Relaxed surfaces of Zr5Ru19P12 (P-62m)

Miller indices refer to the conventional cell with roughly a = 12.3 Å, c = 3.9 Å. A slab's termination, or an adsorbate's site, needn't be the most stable one. Unless it was free, the lattice is the bulk crystal's, which may come from another functional.

A (10-10) slab (12 P, 19 Ru and 5 Zr atoms), relaxed in r2SCAN with the first 22 atoms held:
36
Lattice="3.8906 0 0 0 12.3343 0 0 0 24.3138" pbc="T T F"
Ru 1.945 11.532 6.384
P 1.945 1.414 6.701
P 0 7.29 6.732
Ru 0 2.588 6.838
Ru 0 9.749 6.998
Zr 1.945 5.031 7.18
Ru 1.945 7.861 7.87
P 1.945 10.175 8.174
Zr 0 0.058 8.486
Ru 1.945 2.357 8.797
P 0 3.821 8.815
Ru 0 6.165 8.812
Ru 0 8.908 9.629
P 1.945 6.99 9.999
Ru 1.945 4.699 10.161
Ru 1.945 10.866 10.285
P 1.945 0.823 10.447
Ru 0 2.741 10.817
Ru 0 0.034 11.566
P 0 10.048 11.604
Ru 1.945 8.497 11.653
Zr 0 6.167 12.003
P 1.945 4.007 12.297
Ru 1.945 1.714 12.546
Ru 0 3.35 13.514
Zr 1.945 11.191 13.546
Ru 0 9.058 13.581
P 0 1.009 13.656
P 1.945 7.509 13.855
Ru 1.945 5.173 14.273
Ru 0 6.9 15.039
Zr 1.945 2.186 15.285
P 0 4.615 15.45
Ru 1.945 9.115 15.549
P 0 10.282 15.528
Ru 0 0.213 15.697

A (10-10) slab with H added as an adsorbate (1 H, 24 P, 38 Ru and 10 Zr atoms), relaxed in r2SCAN with the first 44 atoms held:
73
Lattice="7.7813 0 0 0 12.3343 0 0 0 24.3138" pbc="T T F"
Ru 1.945 11.532 6.384
Ru 5.836 11.532 6.384
P 1.945 1.414 6.701
P 5.836 1.414 6.701
P 0 7.29 6.732
P 3.891 7.29 6.732
Ru 0 2.588 6.838
Ru 3.891 2.588 6.838
Ru 0 9.749 6.998
Ru 3.891 9.749 6.998
Zr 1.945 5.031 7.18
Zr 5.836 5.031 7.18
Ru 1.945 7.861 7.87
Ru 5.836 7.861 7.87
P 1.945 10.175 8.174
P 5.836 10.175 8.174
Zr 0 0.058 8.486
Zr 3.891 0.058 8.486
Ru 1.945 2.357 8.797
Ru 5.836 2.357 8.797
P 0 3.821 8.815
P 3.891 3.821 8.815
Ru 0 6.165 8.812
Ru 3.891 6.165 8.812
Ru 0 8.908 9.629
Ru 3.891 8.908 9.629
P 1.945 6.99 9.999
P 5.836 6.99 9.999
Ru 1.945 4.699 10.161
Ru 5.836 4.699 10.161
Ru 1.945 10.866 10.285
Ru 5.836 10.866 10.285
P 1.945 0.823 10.447
P 5.836 0.823 10.447
Ru 0 2.741 10.817
Ru 3.891 2.741 10.817
Ru 0 0.034 11.566
Ru 3.891 0.034 11.566
P 0 10.048 11.604
P 3.891 10.048 11.604
Ru 1.945 8.497 11.653
Ru 5.836 8.497 11.653
Zr 0 6.167 12.003
Zr 3.891 6.167 12.003
P 1.954 4 12.299
P 5.827 4 12.299
Ru 1.944 1.708 12.556
Ru 5.837 1.709 12.557
Ru 0 3.36 13.499
Ru 3.89 3.353 13.521
Zr 1.933 11.182 13.538
Zr 5.848 11.181 13.536
Ru 0.001 9.021 13.562
Ru 3.89 9.07 13.586
P 0 1.005 13.653
P 3.891 1.025 13.661
P 1.949 7.512 13.86
P 5.832 7.513 13.86
Ru 1.947 5.181 14.269
Ru 5.834 5.179 14.27
Ru 3.891 6.91 15.041
Ru 7.78 6.903 15.05
Zr 1.869 2.153 15.322
Zr 5.911 2.155 15.322
P 0 4.634 15.424
P 3.89 4.636 15.438
Ru 1.949 9.125 15.546
Ru 5.834 9.127 15.544
P 0.002 10.283 15.468
P 3.891 10.308 15.527
Ru 0.001 0.205 15.729
Ru 3.891 0.239 15.698
H 7.778 1.719 16.634

A (10-10) slab with H added as an adsorbate (1 H, 24 P, 38 Ru and 10 Zr atoms), relaxed in r2SCAN with the first 44 atoms held:
73
Lattice="7.7813 0 0 0 12.3343 0 0 0 24.3138" pbc="T T F"
Ru 1.945 11.532 6.384
Ru 5.836 11.532 6.384
P 1.945 1.414 6.701
P 5.836 1.414 6.701
P 0 7.29 6.732
P 3.891 7.29 6.732
Ru 0 2.588 6.838
Ru 3.891 2.588 6.838
Ru 0 9.749 6.998
Ru 3.891 9.749 6.998
Zr 1.945 5.031 7.18
Zr 5.836 5.031 7.18
Ru 1.945 7.861 7.87
Ru 5.836 7.861 7.87
P 1.945 10.175 8.174
P 5.836 10.175 8.174
Zr 0 0.058 8.486
Zr 3.891 0.058 8.486
Ru 1.945 2.357 8.797
Ru 5.836 2.357 8.797
P 0 3.821 8.815
P 3.891 3.821 8.815
Ru 0 6.165 8.812
Ru 3.891 6.165 8.812
Ru 0 8.908 9.629
Ru 3.891 8.908 9.629
P 1.945 6.99 9.999
P 5.836 6.99 9.999
Ru 1.945 4.699 10.161
Ru 5.836 4.699 10.161
Ru 1.945 10.866 10.285
Ru 5.836 10.866 10.285
P 1.945 0.823 10.447
P 5.836 0.823 10.447
Ru 0 2.741 10.817
Ru 3.891 2.741 10.817
Ru 0 0.034 11.566
Ru 3.891 0.034 11.566
P 0 10.048 11.604
P 3.891 10.048 11.604
Ru 1.945 8.497 11.653
Ru 5.836 8.497 11.653
Zr 0 6.167 12.003
Zr 3.891 6.167 12.003
P 1.945 4.004 12.296
P 5.836 3.992 12.288
Ru 1.945 1.72 12.534
Ru 5.836 1.695 12.582
Ru 3.895 3.357 13.51
Ru 7.777 3.357 13.51
Zr 1.945 11.168 13.5
Ru 3.895 9.041 13.573
Ru 7.777 9.041 13.573
Zr 5.836 11.208 13.58
P 0.038 1.008 13.67
P 3.853 1.008 13.67
P 1.945 7.542 13.867
P 5.836 7.475 13.861
Ru 1.945 5.213 14.238
Ru 5.836 5.152 14.275
Ru 3.892 6.902 15.053
Ru 7.78 6.902 15.053
Zr 5.836 1.94 15.335
Zr 1.945 2.377 15.272
P 0.019 4.627 15.436
P 3.871 4.627 15.436
Ru 5.836 9.069 15.549
Ru 1.945 9.164 15.542
P 3.929 10.294 15.484
P 7.743 10.294 15.484
Ru 0.243 0.195 15.712
Ru 3.647 0.195 15.712
H 1.946 0.707 16.548
